Relaxed crystal structures

CoAgGe (I4/mmm), relaxed in r2SCAN:
{"group": "I4/mmm", "cell": {"a": 2.785, "c": 23.783}, "sites": [["Co", "4e", 0, 0, 0.2187], ["Ag", "4e", 0, 0, 0.0575], ["Ge", "4e", 0, 0, 0.3453]]}

CoAgGe (Pnma), relaxed in r2SCAN:
{"group": "Pnma", "cell": {"a": 6.718, "b": 3.763, "c": 6.832}, "sites": [["Ag", "4c", 0.014, 0.25, 0.659], ["Co", "4c", 0.1384, 0.25, 0.0645], ["Ge", "4c", 0.2933, 0.25, 0.3731]]}

CoAgGe (P21/m), relaxed in r2SCAN:
{"group": "P2_1/m", "cell": {"a": 61.068, "b": 3.083, "c": 6.071, "beta": 89.96}, "sites": [["Co", "2e", 0.0003, 0.25, 0.197], ["Co", "2e", 0.0454, 0.25, 0.3027], ["Co", "2e", 0.0449, 0.75, 0.6967], ["Co", "2e", 0.0906, 0.25, 0.1964], ["Co", "2e", 0.09, 0.75, 0.8025], ["Co", "2e", 0.1357, 0.25, 0.3021], ["Co", "2e", 0.1352, 0.75, 0.6961], ["Co", "2e", 0.1809, 0.25, 0.1959], ["Co", "2e", 0.1803, 0.75, 0.8022], ["Co", "2e", 0.2261, 0.25, 0.3044], ["Co", "2e", 0.2256, 0.75, 0.6929], ["Co", "2e", 0.2708, 0.25, 0.1855], ["Co", "2e", 0.2724, 0.75, 0.8298], ["Ge", "2e", 0.0176, 0.25, 0.5653], ["Ge", "2e", 0.0276, 0.75, 0.0652], ["Ge", "2e", 0.0627, 0.25, 0.9342], ["Ge", "2e", 0.0728, 0.75, 0.4342], ["Ge", "2e", 0.1079, 0.25, 0.5648], ["Ge", "2e", 0.118, 0.75, 0.0645], ["Ge", "2e", 0.1531, 0.25, 0.9335], ["Ge", "2e", 0.1631, 0.75, 0.4338], ["Ge", "2e", 0.1982, 0.25, 0.5644], ["Ge", "2e", 0.2084, 0.75, 0.065], ["Ge", "2e", 0.2429, 0.25, 0.9306], ["Ge", "2e", 0.2544, 0.75, 0.4361], ["Ge", "2e", 0.2901, 0.25, 0.5658], ["Ag", "2e", 0.3048, 0.75, 0.1296], ["Ag", "2e", 0.3317, 0.25, 0.396], ["Ag", "2e", 0.3309, 0.25, 0.8553], ["Ag", "2e", 0.3605, 0.75, 0.1225], ["Ag", "2e", 0.3632, 0.75, 0.6281], ["Ag", "2e", 0.3923, 0.25, 0.3679], ["Ag", "2e", 0.3929, 0.25, 0.8821], ["Ag", "2e", 0.4237, 0.75, 0.1271], ["Ag", "2e", 0.4228, 0.75, 0.6232], ["Ag", "2e", 0.4541, 0.25, 0.3772], ["Ag", "2e", 0.4538, 0.25, 0.8729], ["Ag", "2e", 0.4845, 0.75, 0.124], ["Ag", "2e", 0.4848, 0.75, 0.6261]]}

CoAgGe (P21/c), relaxed in r2SCAN:
{"group": "P2_1/c", "cell": {"a": 33.206, "b": 6.004, "c": 5.363, "beta": 87.78}, "sites": [["Co", "4e", 0.024, 0.1978, 0.49], ["Co", "4e", 0.072, 0.6978, -0.013], ["Co", "4e", 0.1199, 0.1975, 0.467], ["Co", "4e", 0.168, 0.6977, -0.0355], ["Co", "4e", 0.2152, 0.1986, 0.4446], ["Co", "4e", 0.2643, 0.7003, -0.058], ["Ag", "4e", 0.3245, 0.1153, 0.6281], ["Ag", "4e", 0.3323, 0.6279, 0.6291], ["Ag", "4e", 0.3965, 0.1327, 0.295], ["Ag", "4e", 0.3981, 0.6196, 0.2788], ["Ag", "4e", 0.4665, 0.1278, 0.5954], ["Ag", "4e", 0.4652, 0.6218, 0.5955], ["Ge", "4e", 0.024, 0.5687, 0.3015], ["Ge", "4e", 0.072, 0.0689, 0.1754], ["Ge", "4e", 0.1202, 0.5693, 0.2786], ["Ge", "4e", 0.1677, 0.067, 0.1517], ["Ge", "4e", 0.2174, 0.5698, 0.2519], ["Ge", "4e", 0.2623, 0.0707, 0.13]]}
